Relaxed structures: GaS on Mo0.5W0.5Te2

In the stack, the two sheets are strained by up to about 3% to share a cell.

The stack (Ga26Mo6S26Te24W6), relaxed in r2SCAN+rVV10:
88
Lattice="12.5844 0 0 -6.2921 10.8984 0 0 0 25.9127" pbc="T T F"
Te 2.098 0.001 7.029
Te 8.389 -0.001 7.034
Te 5.244 1.818 7.03
Te 11.534 1.818 7.034
Te 2.096 3.635 7.035
Te 8.391 3.632 7.031
Te -1.047 5.449 7.032
Te 5.244 5.448 7.034
Te -4.192 7.265 7.033
Te 2.097 7.264 7.032
Te -1.047 9.082 7.034
Te 5.243 9.079 7.03
W 6.289 0.009 8.797
Mo 3.149 1.817 8.795
W 9.432 1.819 8.797
W -0.005 3.638 8.8
Mo 6.297 3.628 8.797
Mo -3.141 5.442 8.798
W 3.144 5.454 8.799
Mo 0.004 7.261 8.801
W 6.293 7.265 8.795
W -3.145 9.088 8.795
Mo 3.146 9.075 8.797
Mo 6.292 10.894 8.793
Te 2.096 0.005 10.554
Te 5.243 1.822 10.567
Te 11.527 1.813 10.558
Te 2.093 3.635 10.563
Te 8.39 3.63 10.569
Te -1.049 5.449 10.57
Te 5.249 5.445 10.563
Te -4.186 7.267 10.556
Te 2.1 7.261 10.57
Te -1.046 9.09 10.562
Te 5.246 9.073 10.557
Te 2.094 10.896 10.563
S 5.635 0.443 14.274
S 9.024 1.294 14.274
S -0.166 2.129 14.289
S 3.219 2.958 14.279
S 6.598 3.803 14.271
S -2.594 4.644 14.274
S 0.798 5.479 14.271
S 4.177 6.322 14.278
S 7.563 7.155 14.287
S -1.628 7.989 14.281
S 1.76 8.837 14.275
S 5.146 9.677 14.295
S -4.046 10.501 14.298
Ga 0.309 0.17 15.408
Ga 3.702 1.004 15.401
Ga 7.083 1.847 15.391
Ga 10.475 2.69 15.396
Ga 1.287 3.529 15.398
Ga 4.666 4.363 15.395
Ga 8.054 5.196 15.395
Ga -1.136 6.035 15.396
Ga 2.243 6.881 15.396
Ga 5.63 7.714 15.403
Ga -3.561 8.545 15.405
Ga -0.175 9.391 15.397
Ga 3.205 10.238 15.4
Ga 0.309 0.168 17.839
Ga 3.697 1.004 17.833
Ga 7.083 1.846 17.829
Ga 10.475 2.688 17.833
Ga 1.282 3.526 17.833
Ga 4.665 4.363 17.831
Ga 8.056 5.198 17.83
Ga -1.138 6.039 17.831
Ga 2.245 6.88 17.831
Ga 5.634 7.715 17.834
Ga -3.561 8.55 17.833
Ga -0.174 9.391 17.83
Ga 3.21 10.234 17.834
S 5.634 0.447 18.948
S 9.02 1.292 18.949
S -0.172 2.128 18.949
S 3.215 2.963 18.95
S 6.601 3.802 18.948
S -2.591 4.645 18.949
S 4.181 6.318 18.949
S 7.571 7.154 18.948
S -1.624 7.993 18.947
S -4.046 10.505 18.95
S 0.795 5.482 18.95
S 1.76 8.835 18.951
S 5.147 9.67 18.952
